Relaxed point defects in Be4SSe3 (P-43m)

Each is one defect in a periodic cell, named by the atoms that it adds and removes. Nearby atoms may have rearranged, and its site needn't be the most stable one. Unless it was free, the lattice is the bulk crystal's, which may come from another functional.

One S vacancy (Be32S7Se24, charge +2), relaxed in r2SCAN:
63
Lattice="10.1776 0 0 0 10.1776 0 0 0 10.1776" pbc="T T T"
Se 7.619 2.562 0.02
Se 2.56 7.621 0.016
Be 6.299 1.23 1.225
Be 3.877 3.873 1.237
Be 8.951 3.882 1.225
Be 1.234 6.297 1.223
Be 6.307 6.304 1.236
Be 3.885 8.948 1.223
Be 1.593 1.593 1.587
Be 8.589 8.589 1.588
Se 5.092 2.547 2.542
Se 2.545 5.093 2.541
Se 7.636 5.092 2.541
Se 5.09 7.638 2.54
Se 7.618 0.024 2.557
Se 10.156 2.563 2.558
Se 0.021 7.621 2.555
Se 2.559 10.159 2.556
Be 3.86 6.323 3.849
Be 3.877 1.242 3.868
Be 8.951 1.229 3.877
Be 1.245 3.873 3.868
Be 6.327 3.857 3.851
Be 8.941 6.304 3.869
Be 1.232 8.948 3.876
Be 6.308 8.938 3.87
S 0.001 0.002 5.086
S 5.089 0.003 5.086
Se 2.545 2.546 5.089
Se 7.635 2.547 5.085
S 0.003 5.091 5.087
S 5.09 5.092 5.086
Se 2.545 7.636 5.084
Se 7.637 7.637 5.088
Be 1.234 1.227 6.292
Be 6.308 1.242 6.299
Be 3.86 3.855 6.317
Be 8.94 3.874 6.3
Be 1.247 6.303 6.299
Be 6.327 6.323 6.317
Be 3.879 8.935 6.298
Be 8.954 8.948 6.292
Se 2.561 0.021 7.616
Se 5.088 2.546 7.632
Se 0.023 2.56 7.616
Se 2.545 5.088 7.631
Se 7.635 5.094 7.632
Se 5.093 7.636 7.631
Se 10.16 7.621 7.616
Se 7.621 10.16 7.617
Be 8.59 1.593 8.584
Be 1.6 8.582 8.577
Be 3.885 1.227 8.943
Be 1.231 3.882 8.944
Be 6.308 3.874 8.932
Be 3.878 6.303 8.93
Be 8.953 6.297 8.943
Be 6.301 8.949 8.944
S 5.091 0.002 10.175
Se 2.56 2.561 10.152
S 0.001 5.092 10.176
S 5.089 5.091 10.173
Se 7.621 7.622 10.155

One S vacancy (Be32S7Se24, charge -2), loosely relaxed in r2SCAN:
63
Lattice="10.1776 0 0 0 10.1776 0 0 0 10.1776" pbc="T T T"
Se 2.438 2.456 0.015
S 5.051 5.131 0.002
Se 7.727 7.746 0.019
Be 0.826 1.009 1.211
Be 6.333 1.31 1.209
Be 3.787 3.828 1.213
Be 8.872 3.847 1.208
Be 1.217 6.386 1.187
Be 6.352 6.393 1.214
Be 3.798 8.964 1.187
Be 9.15 9.344 1.221
Se 2.467 0.009 2.508
Se 5.053 2.57 2.544
Se 2.512 5.117 2.511
Se 7.613 5.128 2.543
Se 5.065 7.669 2.513
Se 10.169 7.711 2.511
Se 7.601 0.061 2.567
Se 10.121 2.573 2.561
Be 3.816 1.25 3.823
Be 1.212 3.86 3.823
Be 6.318 3.865 3.849
Be 3.846 6.335 3.816
Be 8.932 6.364 3.824
Be 6.319 8.97 3.828
Be 8.913 1.268 3.878
Be 1.24 8.94 3.857
S 5.11 0.023 5.069
S 10.17 0.013 5.093
Se 2.534 2.569 5.068
Se 7.614 2.568 5.13
S 5.079 5.103 5.082
S 10.161 5.073 5.065
Se 2.559 7.624 5.077
Se 7.614 7.649 5.071
Be 1.242 1.26 6.341
Be 3.853 3.846 6.327
Be 1.237 6.277 6.282
Be 6.337 6.33 6.328
Be 3.905 8.948 6.283
Be 8.926 8.94 6.342
Be 6.384 1.217 6.407
Be 8.967 3.803 6.401
Se 0.014 7.568 7.533
Se 2.614 10.172 7.533
Se 2.545 5.082 7.632
Se 7.629 5.101 7.65
Se 5.1 7.64 7.632
Se 0.01 2.461 7.709
Se 5.084 2.555 7.65
Se 7.732 10.17 7.72
Be 1.151 9.037 8.747
Be 3.817 1.229 8.926
Be 1.223 3.81 8.922
Be 3.821 6.363 8.937
Be 8.957 6.365 8.927
Be 6.371 8.959 8.926
Be 6.319 3.866 8.996
Be 9.882 0.275 9.392
Se 2.481 7.703 10.099
S 5.078 0.018 10.169
Se 7.598 2.583 10.171
S 10.166 5.104 10.17

One S vacancy (Be32S7Se24, charge +1, atomic moments summing to 0.3 μB), relaxed in r2SCAN:
63
Lattice="10.1776 0 0 0 10.1776 0 0 0 10.1776" pbc="T T T"
Se 7.63 2.551 0.011
Se 2.551 7.631 0.008
Be 6.315 1.235 1.23
Be 3.862 3.86 1.235
Be 8.947 3.866 1.23
Be 1.235 6.312 1.228
Be 6.321 6.319 1.235
Be 3.87 8.947 1.229
Be 1.398 1.401 1.395
Be 8.781 8.784 1.396
Se 7.63 0.016 2.547
Se 5.089 2.547 2.542
Se 10.166 2.551 2.546
Se 2.543 5.092 2.541
Se 7.635 5.093 2.541
Se 0.012 7.635 2.542
Se 5.09 7.639 2.541
Se 2.546 10.17 2.542
Be 6.327 3.855 3.849
Be 3.856 6.326 3.846
Be 3.862 1.24 3.855
Be 8.947 1.235 3.861
Be 1.239 3.861 3.856
Be 8.941 6.319 3.855
Be 1.237 8.945 3.859
Be 6.32 8.942 3.856
S 0.001 0.003 5.086
S 5.09 0.002 5.087
Se 2.543 2.546 5.087
Se 7.635 2.547 5.087
S 0.002 5.092 5.087
S 5.089 5.093 5.087
Se 2.544 7.637 5.086
Se 7.636 7.639 5.087
Be 1.235 1.233 6.307
Be 6.322 1.24 6.315
Be 3.856 3.852 6.32
Be 8.941 3.86 6.314
Be 1.244 6.314 6.309
Be 6.33 6.326 6.32
Be 3.868 8.938 6.309
Be 8.948 8.946 6.307
Se 2.551 0.013 7.626
Se 0.012 2.547 7.63
Se 5.089 2.546 7.634
Se 2.544 5.09 7.632
Se 7.636 5.092 7.634
Se 5.091 7.637 7.632
Se 10.168 7.63 7.626
Se 7.635 10.17 7.631
Be 1.436 8.745 8.74
Be 8.781 1.401 8.779
Be 3.87 1.233 8.942
Be 1.236 3.864 8.94
Be 6.321 3.861 8.937
Be 3.868 6.314 8.933
Be 8.948 6.312 8.942
Be 6.317 8.945 8.94
S 5.09 0.003 10.175
Se 2.546 2.547 10.165
S 0.001 5.091 10.175
S 5.09 5.092 10.174
Se 7.634 7.636 10.165

One S vacancy (Be32S7Se24, charge -1, atomic moments summing to 0.5 μB), loosely relaxed in r2SCAN:
63
Lattice="10.1776 0 0 0 10.1776 0 0 0 10.1776" pbc="T T T"
Se 2.485 2.493 0.013
Se 7.69 7.697 0.015
Be 1.021 1.148 1.179
Be 6.345 1.28 1.214
Be 3.821 3.845 1.231
Be 8.902 3.836 1.214
Be 1.222 6.372 1.202
Be 6.336 6.36 1.23
Be 3.81 8.96 1.203
Be 9.035 9.161 1.178
Se 2.487 0.017 2.508
Se 7.624 0.033 2.549
Se 5.078 2.559 2.541
Se 10.148 2.557 2.549
Se 2.52 5.114 2.523
Se 7.624 5.105 2.539
Se 5.068 7.663 2.523
Se 10.162 7.694 2.507
Be 3.836 1.248 3.829
Be 1.223 3.858 3.835
Be 6.324 3.859 3.85
Be 3.848 6.334 3.828
Be 8.934 6.344 3.831
Be 1.235 8.945 3.841
Be 6.323 8.96 3.836
Be 8.934 1.247 3.861
S 5.106 0.015 5.089
S 10.176 0.005 5.089
Se 2.546 2.564 5.075
Se 7.628 2.552 5.11
S 5.083 5.099 5.085
S 10.168 5.075 5.09
Se 2.547 7.635 5.076
Se 7.617 7.636 5.075
Be 1.252 1.253 6.322
Be 3.859 3.851 6.33
Be 1.239 6.306 6.306
Be 6.331 6.323 6.33
Be 3.877 8.943 6.306
Be 8.929 8.93 6.322
Be 6.379 1.228 6.387
Be 8.952 3.802 6.387
Se 2.575 0.005 7.582
Se 5.091 2.548 7.648
Se 2.54 5.084 7.637
Se 7.633 5.09 7.648
Se 5.097 7.641 7.637
Se 10.176 7.607 7.582
Se 0.023 2.458 7.707
Se 7.725 10.159 7.707
Be 1.106 9.075 8.827
Be 3.84 1.23 8.934
Be 1.232 3.826 8.936
Be 8.95 6.343 8.934
Be 3.818 6.363 8.938
Be 6.357 8.948 8.936
Be 6.348 3.833 8.982
Be 9.523 0.66 9.177
Se 2.465 7.717 10.12
S 5.085 0.009 10.173
Se 7.664 2.517 10.165
S 5.067 5.114 10.175
S 10.172 5.098 10.173

One S vacancy (Be32S7Se24, charge -3, atomic moments summing to 0.6 μB), relaxed in r2SCAN:
63
Lattice="10.1776 0 0 0 10.1776 0 0 0 10.1776" pbc="T T T"
Se 2.507 2.562 0.001
Be 1.085 1.213 1.247
Be 6.341 1.304 1.189
Be 8.879 3.84 1.189
Be 3.825 3.868 1.189
Be 1.213 6.375 1.185
Be 6.317 6.355 1.19
Be 3.807 8.969 1.186
Be 8.958 9.094 1.253
Se 2.515 0.032 2.524
Se 5.059 2.576 2.526
Se 2.52 5.122 2.513
Se 7.606 5.118 2.528
Se 5.061 7.661 2.511
Se 10.152 7.666 2.525
Se 7.57 0.04 2.565
Se 10.143 2.608 2.563
Be 3.834 1.25 3.822
Be 8.915 1.266 3.832
Be 1.205 3.885 3.831
Be 6.317 3.862 3.83
Be 8.931 6.349 3.821
Be 3.83 6.353 3.816
Be 1.212 8.971 3.822
Be 6.296 8.976 3.833
S 5.072 0.021 5.057
S 10.156 0.029 5.07
Se 2.536 2.575 5.055
Se 7.61 2.572 5.092
S 5.068 5.111 5.065
S 10.159 5.111 5.055
Se 7.607 7.646 5.058
Se 2.527 7.652 5.062
Be 6.347 1.198 6.349
Be 1.208 1.298 6.339
Be 8.984 3.838 6.347
Be 3.842 3.857 6.314
Be 1.204 6.329 6.289
Be 6.323 6.34 6.315
Be 3.853 8.976 6.287
Be 8.887 8.975 6.339
Se 2.566 0.012 7.557
Se 7.634 0.018 7.632
Se 5.078 2.56 7.623
Se 10.164 2.553 7.63
Se 2.537 5.109 7.606
Se 7.622 5.106 7.624
Se 5.072 7.644 7.607
Se 10.17 7.619 7.558
Be 1.223 8.967 8.84
Be 3.804 1.252 8.919
Be 1.209 3.831 8.882
Be 3.844 6.337 8.923
Be 8.933 6.378 8.92
Be 6.349 8.977 8.882
Be 6.35 3.833 8.979
Se 2.54 7.644 10.115
Be 0.095 10.071 10.128
S 5.063 0.027 10.154
Se 7.63 2.552 10.152
S 5.075 5.109 10.157
S 10.157 5.116 10.153
Se 7.617 7.676 10.175

One Se vacancy (Be32S8Se23, charge +2), relaxed in r2SCAN:
63
Lattice="10.1776 0 0 0 10.1776 0 0 0 10.1776" pbc="T T T"
S 5.088 0.011 0.009
Se 7.654 2.529 0.008
Se 2.523 2.558 0.009
S 5.088 5.079 0.008
Se 2.547 7.63 0
Se 7.628 7.639 0.001
Be 1.494 0.941 0.939
Be 8.689 4.144 0.942
Be 6.309 1.248 1.245
Be 3.87 3.838 1.244
Be 6.317 6.334 1.229
Be 1.232 6.353 1.238
Be 3.865 8.928 1.227
Be 8.952 8.909 1.237
Se 7.653 0.009 2.526
Se 5.087 2.547 2.543
Se 2.523 5.078 2.529
Se 0 7.634 2.543
Se 5.089 7.635 2.542
Se 2.523 0.011 2.557
Se 7.653 5.081 2.56
Be 3.871 1.247 3.835
Be 6.31 3.839 3.837
Be 8.949 6.355 3.844
Be 1.232 8.91 3.842
Be 3.865 6.335 3.852
Be 6.316 8.929 3.853
Be 8.689 0.944 4.141
Be 1.49 4.146 4.144
S 5.087 0.011 5.076
Se 2.522 2.53 5.076
Se 7.653 2.562 5.079
S 5.088 5.08 5.078
S 10.163 5.113 5.111
Se 2.548 7.639 5.085
Se 7.628 7.63 5.087
S 0.013 10.158 5.109
Be 6.317 1.23 6.331
Be 3.864 3.855 6.332
Be 6.317 6.324 6.322
Be 3.864 8.939 6.321
Be 1.231 1.241 6.353
Be 8.949 3.847 6.354
Be 1.256 6.353 6.35
Be 8.924 8.912 6.35
Se 2.547 0.002 7.627
Se 7.629 0.003 7.636
Se 0 2.546 7.633
Se 5.089 2.544 7.631
Se 2.548 5.088 7.636
Se 7.628 5.089 7.629
Se -0.001 7.634 7.631
Se 5.088 7.634 7.633
Be 3.866 1.23 8.925
Be 8.952 1.239 8.907
Be 1.233 3.845 8.908
Be 6.316 3.855 8.927
Be 3.863 6.323 8.938
Be 8.924 6.353 8.91
Be 1.257 8.909 8.907
Be 6.317 8.939 8.937
S 0.012 5.111 10.155
S 10.168 10.157 10.154

One Se vacancy (Be32S8Se23, charge -2), loosely relaxed in r2SCAN:
63
Lattice="10.1776 0 0 0 10.1776 0 0 0 10.1776" pbc="T T T"
S 5.093 0.006 0.019
S 5.098 5.098 0.014
Se 2.543 7.642 0.009
Se 7.642 7.637 0.022
Be 0.837 1.655 1.152
Be 9.464 3.335 1.171
Be 3.821 3.872 1.245
Be 1.262 6.284 1.245
Be 6.378 1.231 1.252
Be 6.386 6.28 1.274
Be 3.798 8.997 1.262
Be 8.943 8.987 1.251
Se 2.424 0.125 2.501
Se 5.088 2.546 2.535
Se 7.736 4.978 2.514
Se 0.002 7.632 2.54
Se 5.093 7.652 2.535
Se 7.74 0.112 2.579
Se 2.47 5.012 2.557
Be 3.804 1.241 3.821
Be 6.362 3.855 3.831
Be 3.81 6.289 3.799
Be 8.936 6.278 3.828
Be 1.235 8.987 3.825
Be 6.38 8.994 3.813
Be 9.36 1.702 3.997
Be 0.67 3.327 4.009
S 0.019 0.006 5.116
S 5.071 0.002 5.063
Se 2.528 2.54 5.088
Se 7.596 2.554 5.124
S 5.09 5.097 5.064
S 10.142 5.079 5.113
Se 2.537 7.642 5.057
Se 7.636 7.632 5.064
Be 1.26 1.224 6.331
Be 6.296 1.236 6.306
Be 3.853 3.853 6.29
Be 8.916 3.851 6.326
Be 1.228 6.326 6.29
Be 6.328 6.328 6.304
Be 3.85 8.935 6.302
Be 8.947 8.937 6.302
Se 0 2.546 7.629
Se 5.084 2.549 7.634
Se 2.563 5.113 7.602
Se -0.001 7.628 7.633
Se 5.091 7.636 7.628
Se 2.563 10.165 7.649
Se 7.607 10.158 7.608
Se 7.62 5.108 7.656
Be 8.917 1.219 8.915
Be 1.273 3.862 8.917
Be 3.859 6.332 8.948
Be 3.861 1.244 8.956
Be 6.337 3.85 8.963
Be 8.958 6.308 8.971
Be 1.228 8.946 8.952
Be 6.326 8.934 8.955
S 10.151 0.012 10.139
Se 7.653 2.53 10.17
Se 2.558 2.562 10.151
S 0.043 5.063 10.161

One Se vacancy (Be32S8Se23, charge -3, atomic moments summing to 0.3 μB), loosely relaxed in r2SCAN:
63
Lattice="10.1776 0 0 0 10.1776 0 0 0 10.1776" pbc="T T T"
S 5.094 0.001 0.013
Se 7.679 2.539 0.036
S 0.049 5.042 0.015
S 5.101 5.106 0.004
Se 2.547 7.642 0.005
Se 7.636 7.629 0.017
Be 0.877 1.613 1.059
Be 6.37 1.231 1.246
Be 9.624 3.214 1.182
Be 3.844 3.877 1.238
Be 1.261 6.286 1.242
Be 8.942 8.969 1.242
Be 6.348 6.307 1.283
Be 3.795 9.006 1.262
Se 2.428 0.122 2.504
Se 5.084 2.548 2.537
Se 2.504 5.035 2.544
Se 7.651 5.047 2.549
Se 10.174 7.628 2.542
Se 5.077 7.679 2.537
Se 7.723 0.092 2.563
Be 3.803 1.255 3.828
Be 6.33 3.875 3.838
Be 3.821 6.306 3.795
Be 8.913 6.294 3.834
Be 1.224 8.982 3.826
Be 6.368 9 3.808
Be 9.374 1.742 4.047
Be 0.608 3.329 3.999
S 5.064 0.006 5.067
Se 2.519 2.563 5.073
Se 7.576 2.56 5.117
S 5.075 5.113 5.08
S 10.135 5.096 5.102
Se 2.53 7.642 5.061
Se 7.621 7.647 5.077
S 0.003 10.174 5.113
Be 6.295 1.239 6.302
Be 1.23 1.254 6.289
Be 8.944 3.826 6.294
Be 3.853 3.853 6.291
Be 1.217 6.317 6.285
Be 6.326 6.325 6.313
Be 3.844 8.939 6.3
Be 8.943 8.936 6.311
Se 2.554 0.001 7.635
Se 0.001 2.544 7.635
Se 5.097 2.554 7.634
Se 2.552 5.103 7.609
Se 5.087 7.641 7.628
Se 10.173 7.613 7.635
Se 7.612 10.176 7.62
Se 7.631 5.093 7.656
Be 3.882 1.24 8.941
Be 1.255 3.835 8.948
Be 3.861 6.328 8.943
Be 1.232 8.926 8.936
Be 8.945 1.241 8.955
Be 6.354 3.84 8.983
Be 8.969 6.285 8.99
Be 6.33 8.932 8.951
Se 2.602 2.557 10.133
S 10.16 10.146 10.121

One Be vacancy (Be31S8Se24, charge -2), relaxed in r2SCAN:
63
Lattice="10.1776 0 0 0 10.1776 0 0 0 10.1776" pbc="T T T"
S 5.084 0.009 0.008
Se 7.64 2.543 0.004
Se 2.546 2.557 0.02
S 0.003 5.093 0.004
S 5.096 5.102 0
Se 2.538 7.648 0.007
Se 7.615 7.62 -0.001
Be 6.327 1.241 1.239
Be 3.83 3.829 1.186
Be 1.243 6.327 1.239
Be 6.325 6.322 1.238
Be 8.961 8.961 1.177
Be 8.983 3.813 1.288
Be 3.814 8.983 1.296
Se 7.64 0.006 2.54
Se 0.022 2.548 2.547
Se 5.088 2.552 2.549
Se 2.55 5.093 2.549
Se 7.632 5.094 2.545
Se 0.003 7.645 2.539
Se 5.093 7.632 2.546
Se 2.544 0.025 2.555
Be 3.83 1.189 3.826
Be 8.982 1.29 3.812
Be 1.194 3.825 3.822
Be 6.332 3.846 3.845
Be 3.848 6.331 3.846
Be 8.954 6.329 3.838
Be 1.294 8.976 3.817
Be 6.331 8.951 3.84
S 0.004 0.007 5.089
S 5.096 0.001 5.099
Se 2.547 2.549 5.089
Se 7.631 2.547 5.094
S 5.092 5.095 5.093
S 10.175 5.098 5.095
Se 2.543 7.632 5.1
Se 7.633 7.636 5.084
Be 1.242 1.241 6.325
Be 6.324 1.24 6.32
Be 3.847 3.847 6.326
Be 8.953 3.841 6.326
Be 1.237 6.321 6.32
Be 6.329 6.33 6.327
Be 8.949 8.948 6.318
Be 3.842 8.953 6.331
Se 2.537 0.008 7.645
Se 7.617 0.004 7.618
Se 0.002 2.543 7.643
Se 5.093 2.55 7.63
Se 2.544 5.098 7.63
Se 7.633 5.086 7.634
Se 5.082 7.638 7.637
Se 10.175 7.62 7.618
Be 6.331 3.843 8.95
Be 8.948 6.32 8.945
Be 6.32 8.951 8.947
Be 8.963 1.18 8.96
Be 3.815 1.297 8.98
Be 1.293 3.819 8.975
Be 3.841 6.332 8.951
Be 1.179 8.964 8.962
S 10.117 10.124 10.122

One interstitial S atom (Be32S9Se24, charge -2), relaxed in r2SCAN:
65
Lattice="10.1776 0 0 0 10.1776 0 0 0 10.1776" pbc="T T T"
S 5.4 0.014 0.011
Se 2.519 7.299 0.019
Se 7.633 7.587 0.001
Be 1.378 1.143 1.137
Be 6.425 1.249 1.246
Be 8.947 3.834 1.242
Be 3.875 3.936 1.249
Be 6.327 6.33 1.243
Be 8.873 8.927 1.24
Be 3.736 9.009 1.173
Be 1.201 6.205 1.261
Se 0.02 2.526 2.527
Se 5.09 2.541 2.541
Se 5.078 7.641 2.536
Se 10.174 7.625 2.545
Se 2.546 5.081 2.604
Se 7.634 5.086 2.551
Se 7.641 10.175 2.589
Se 2.541 10.17 2.859
Be 8.948 1.242 3.834
Be 1.227 3.842 3.841
Be 6.321 3.847 3.844
Be 3.861 6.327 3.845
Be 8.939 6.327 3.848
Be 6.327 8.932 3.839
Be 3.877 1.25 3.94
Be 1.212 8.913 3.945
S 5.15 0.001 5.089
Se 2.546 2.606 5.081
Se 7.633 2.552 5.082
S 5.096 5.093 5.091
S 10.162 5.084 5.085
Se 2.543 7.574 5.092
Se 7.626 7.627 5.093
S 10.11 10.173 5.082
Be 1.207 1.26 6.208
Be 3.868 8.93 6.235
Be 6.33 1.246 6.331
Be 3.862 3.847 6.326
Be 8.939 3.846 6.326
Be 1.224 6.323 6.325
Be 6.313 6.337 6.337
Be 8.944 8.927 6.333
Se 2.523 0.017 7.305
Se 7.635 -0.001 7.586
Se 5.08 2.539 7.637
Se 10.176 2.545 7.626
Se 2.543 5.09 7.576
Se 7.627 5.094 7.625
Se 0.012 7.639 7.639
Se 5.073 7.648 7.648
Be 8.872 1.241 8.924
Be 6.328 3.839 8.928
Be 1.211 3.943 8.915
Be 3.866 6.235 8.928
Be 8.942 6.334 8.927
Be 6.408 8.936 8.936
Be 3.745 1.159 9.01
Be 1.352 9.016 9.031
Se 7.641 2.591 10.174
Se 2.542 2.854 10.166
S 5.147 5.087 10.176
S 10.107 5.082 10.173
S 2.586 10.155 10.16
S 9.908 10.174 10.172

One interstitial Se atom (Be32S8Se25, charge -2), loosely relaxed in r2SCAN:
65
Lattice="10.1776 0 0 0 10.1776 0 0 0 10.1776" pbc="T T T"
S 5.096 5.122 0.001
S 10.062 5.183 0.007
Se 2.453 7.542 0.045
Se 7.687 7.6 0.015
Se 3.27 0.498 0.582
Be 1.371 1.336 1.008
Be 6.442 1.235 1.162
Be 3.777 3.896 1.192
Be 8.962 3.878 1.246
Be 6.3 6.358 1.227
Be 8.969 8.956 1.237
Be 1.176 6.285 1.262
Be 3.427 8.853 1.572
Se 0.04 2.538 2.525
Se 5.036 2.494 2.492
Se 7.584 5.083 2.54
Se 7.666 0.004 2.56
Se 2.533 5.115 2.592
Se 10.137 7.61 2.6
Se 5.049 7.667 2.554
Se 2.327 10.018 3.074
Be 8.974 1.24 3.84
Be 1.235 3.839 3.85
Be 6.269 3.807 3.795
Be 8.892 6.293 3.842
Be 6.322 8.954 3.842
Be 3.816 1.17 3.908
Be 3.85 6.321 3.87
Be 1.094 8.798 4.137
Se 7.616 2.553 5.042
Se 2.548 2.572 5.119
S 5.078 5.061 5.08
S 10.15 5.08 5.083
Se 7.61 7.617 5.08
S 5.121 10.172 5.121
S 10.121 0.012 5.167
Se 2.543 7.537 5.174
Be 1.257 1.246 6.338
Be 6.352 1.249 6.317
Be 8.91 3.84 6.291
Be 1.221 6.299 6.338
Be 6.297 6.303 6.306
Be 3.855 8.909 6.317
Be 8.96 8.926 6.286
Be 3.847 3.852 6.353
Se 7.752 0.008 7.494
Se 5.095 2.55 7.644
Se 10.168 2.599 7.603
Se 7.62 5.096 7.613
Se 2.543 5.155 7.601
Se 5.123 7.627 7.636
Se 10.168 7.63 7.625
Se 2.57 10.155 7.575
Be 6.622 8.853 8.778
Be 4.16 0.929 8.927
Be 8.953 1.251 8.901
Be 6.332 3.858 8.942
Be 1.089 4.105 8.863
Be 8.911 6.348 8.934
Be 3.848 6.346 8.963
Be 1.262 8.957 8.956
S 5.778 0.028 9.863
S 10.144 0.016 10.136
Se 2.328 3.023 10.061
Se 7.71 2.622 10.164

One interstitial Se atom (Be32S8Se25, charge -1, atomic moments summing to 0.6 μB), loosely relaxed in r2SCAN:
65
Lattice="10.1776 0 0 0 10.1776 0 0 0 10.1776" pbc="T T T"
S 10.108 5.135 -0.001
Se 2.421 7.487 0.031
Se 7.652 7.624 0.015
S 0.023 10.174 0.002
Se 3.617 0.268 0.596
Be 1.438 1.155 1.173
Be 6.485 1.318 1.196
Be 3.82 3.874 1.209
Be 6.31 6.329 1.227
Be 8.959 8.948 1.243
Be 8.991 3.885 1.256
Be 1.158 6.255 1.268
Be 3.44 8.649 1.584
Se 7.644 0.005 2.55
Se 0.042 2.526 2.523
Se 5.064 2.524 2.519
Se 7.601 5.083 2.542
Se 2.525 5.086 2.575
Se 5.066 7.613 2.578
Se 10.118 7.596 2.591
Se 2.309 10.038 2.942
Be 8.947 1.251 3.833
Be 6.285 3.84 3.821
Be 6.307 8.96 3.849
Be 3.822 1.19 3.882
Be 1.222 3.83 3.852
Be 3.833 6.311 3.876
Be 8.885 6.294 3.86
Be 1.057 8.828 4.078
S 5.094 0.002 5.113
S 10.096 0.014 5.142
Se 2.542 2.561 5.098
Se 7.616 2.559 5.056
S 5.074 5.099 5.077
S 10.153 5.083 5.089
Se 7.6 7.632 5.085
Se 2.523 7.584 5.155
Be 1.219 1.246 6.308
Be 6.347 1.251 6.32
Be 3.849 3.888 6.299
Be 8.915 3.852 6.303
Be 1.218 6.304 6.34
Be 6.29 6.336 6.323
Be 3.836 8.944 6.338
Be 8.949 8.923 6.295
Se 7.749 0.002 7.533
Se 2.511 0.016 7.588
Se 5.091 2.621 7.572
Se 10.173 2.587 7.607
Se 2.542 5.127 7.608
Se 7.622 5.117 7.612
Se 10.166 7.63 7.629
Se 5.081 7.652 7.659
Be 6.518 8.892 8.821
Be 3.816 1.309 8.877
Be 8.985 1.253 8.93
Be 6.345 3.87 8.923
Be 1.156 3.997 8.888
Be 8.917 6.344 8.939
Be 3.844 6.32 8.961
Be 1.248 8.933 8.954
S 5.786 0.312 9.746
Se 2.436 2.806 10.069
Se 7.749 2.658 10.167
S 5.097 5.1 10.175

S in place of one Be atom (Be31S9Se24, charge +2), relaxed in r2SCAN:
64
Lattice="10.1776 0 0 0 10.1776 0 0 0 10.1776" pbc="T T T"
S 5.098 10.176 0
Be 8.894 3.902 1.131
Be 6.335 1.239 1.239
Be 1.24 6.343 1.24
Be 6.327 6.312 1.218
Be 3.901 8.898 1.168
Be 8.868 8.873 1.215
S 1.323 1.326 1.326
Be 3.944 3.942 1.298
Se 2.552 5.109 2.549
Se 7.65 5.08 2.545
Se 10.168 7.645 2.533
Se 7.625 10.163 2.533
Se 5.103 2.553 2.552
Se 10.131 2.633 2.636
Se 5.093 7.632 2.553
Se 2.698 10.098 2.714
Be 8.949 6.332 3.847
Be 8.892 1.13 3.903
Be 3.945 1.301 3.942
Be 1.325 3.93 3.931
Be 6.339 3.856 3.855
Be 3.867 6.328 3.864
Be 1.179 8.892 3.901
Be 6.337 8.93 3.856
Se 2.551 2.548 5.11
Se 7.649 2.546 5.08
S 0 5.088 5.089
S 5.092 5.084 5.084
Se 2.552 7.635 5.093
Se 7.627 7.617 5.077
S 0.001 10.169 5.106
S 5.102 10.164 5.108
Be 1.239 1.239 6.344
Be 6.328 1.217 6.312
Be 8.948 3.846 6.333
Be 3.867 3.865 6.328
Be 1.238 6.316 6.315
Be 6.325 6.318 6.317
Be 3.851 8.935 6.342
Be 8.921 8.909 6.315
Se 10.17 2.534 7.646
Se 5.093 2.552 7.629
Se 2.551 5.093 7.635
Se 7.626 5.078 7.617
Se 5.079 7.622 7.624
Se 10.157 7.593 7.594
Se 7.591 10.148 7.59
Se 2.527 10.173 7.646
Be 3.902 1.168 8.898
Be 8.868 1.216 8.873
Be 1.181 3.901 8.895
Be 6.337 3.854 8.929
Be 3.85 6.341 8.936
Be 8.921 6.315 8.909
Be 1.206 8.889 8.889
Be 6.316 8.916 8.916
S 9.924 9.971 9.971
Se 2.703 2.714 10.095
Se 7.59 7.589 10.149
Se 7.626 2.533 10.164
S 0.001 5.107 10.169
S 5.103 5.108 10.162
Se 2.527 7.647 10.173

S in place of one Be atom (Be31S9Se24, charge -2), loosely relaxed in r2SCAN:
64
Lattice="10.1776 0 0 0 10.1776 0 0 0 10.1776" pbc="T T T"
S 5.097 0.006 0.041
Se 7.585 2.632 0.029
S 0.017 5.092 0.041
S 5.101 5.109 0.034
Se 2.608 7.57 0.048
Se 2.572 2.587 0.056
Se 7.638 7.603 0.064
S 0.722 10.143 0.76
Be 3.849 3.847 1.227
Be 6.343 1.237 1.257
Be 9 3.839 1.318
Be 1.273 6.301 1.291
Be 6.353 6.303 1.262
Be 3.877 8.915 1.318
Be 9.135 9.016 1.269
Se 7.686 0.023 2.555
Se 5.095 2.545 2.571
Se 0.024 2.589 2.606
Se 2.577 5.084 2.605
Se 7.637 5.083 2.58
Se 0.024 7.565 2.639
Se 5.138 7.609 2.586
Se 2.636 10.1 2.673
Be 3.848 1.228 3.873
Be 8.99 1.305 3.852
Be 1.202 3.846 3.872
Be 6.333 3.851 3.863
Be 3.872 6.329 3.891
Be 8.953 6.295 3.891
Be 1.294 8.911 3.908
Be 6.365 8.952 3.855
S 0.013 0.004 5.13
Se 2.545 2.549 5.123
Se 7.623 2.567 5.109
S 0.007 5.107 5.126
S 5.098 5.089 5.127
Se 7.644 7.633 5.114
S 5.066 10.172 5.094
Se 2.563 7.606 5.165
Be 6.236 1.284 6.256
Be 8.942 3.898 6.318
Be 1.235 1.239 6.369
Be 3.843 3.851 6.358
Be 1.237 6.303 6.371
Be 6.328 6.342 6.353
Be 8.963 8.934 6.356
Be 3.835 8.951 6.388
Se 7.474 0.023 7.501
Se 10.176 2.634 7.61
Se 2.532 0.026 7.714
Se 5.087 2.567 7.651
Se 2.554 5.089 7.662
Se 7.625 5.107 7.654
Se 0.031 7.587 7.655
Se 5.089 7.636 7.677
Be 8.682 1.501 8.708
Be 3.827 1.312 9.012
Be 1.299 3.84 9.016
Be 6.298 3.899 8.968
Be 3.868 6.301 8.977
Be 8.954 6.325 8.976
Be 6.336 8.943 8.987
Be 1.237 9.031 9.148
S 9.452 10.043 9.452
